Li2TeI4Br2 (C2)

This crystal was built from Ag2TeI6 (P-31m; itself a constructed crystal) by replacing Ag by Li, then replacing 33.3% of the I by Br in an ordered pattern.

How was it computed?
We optimised the atoms and lattice with plane-wave HSE06+D3 in VASP, keeping the symmetry. For comparison we relaxed it with r2SCAN+D3(BJ) (our DFT code) and the machine-learned potential MACE-MPA-0+D3(BJ).

Computing times, on virtual CPUs of a shared AMD EPYC server
Method | k-points | One run
HSE06+D3 (VASP) | 2×2×2 | not given
r2SCAN+D3(BJ) (our DFT code) | 4×4×4 | 78 s on 1 CPU
SCAN (GPAW) | 4×4×4 | not given
MACE-MPA-0+D3(BJ) | n/a | under 1 s on 1 CPU
One run is the wall time to compute the 9-atom cell from scratch, at fixed geometry with those k-points, plus any analysis of its bands, orbitals and charges, which differs between methods. Semilocal runs correct the energies, forces and stresses of HSE06+D3 (VASP) for a coarse k-mesh, and a single run's time leaves them out.

Spin-orbit coupling is left out of the properties listed below, though the crystal holds I and Te. The formation energy's elemental references include the Br2 molecule and the I2 molecule. HSE06+D3 (VASP): In tests on layered crystals, this functional mostly had a layer's own lattice within 1%, but put the layers 2 to 3% too far apart. The HSE06+D3 k-mesh is coarse, which can put its gap about 0.1 eV off.

Where are the atoms?
The crystal is monoclinic (C2). Its primitive cell in extended XYZ format, in Å:
9
Lattice="7.1316 0 -0.068 -3.5658 6.1502 0.034 -0.0636 0 6.9937" pbc="T T T"
Li 0 4.133 0
Li 3.566 2.232 -0.034
Te 3.566 6.114 -0.034
I -1.193 6.124 1.747
I 1.129 6.124 5.246
I -1.155 1.985 1.702
I 1.091 1.985 5.292
Br 4.68 4.102 5.468
Br 2.388 4.102 1.458

What does the calculation predict?
Method | Band gap (eV) | Formation energy (eV/atom) | Volume per atom (Å³) | Bulk modulus (GPa)
HSE06+D3 | 2.50 | n/a | 34.08 | n/a
r2SCAN+D3(BJ) | 1.94 | −1.030 | 33.06 | n/a
MACE-MPA-0+D3(BJ) | n/a | −1.035 | 32.58 | 11

In HSE06+D3 the gap is nearly direct; the conduction edge is mainly Te p and I p. The hybrid MN15 in the program VASP has no result, as it failed a test of convergence.

What is known of its stability?
At 0 K, HSE06+D3 finds no imaginary vibration at the zone centre. Its HSE06+D3 energy of mixing from Li2TeI6 and Li2TeBr6 in the P-31m structure is +5 meV/atom.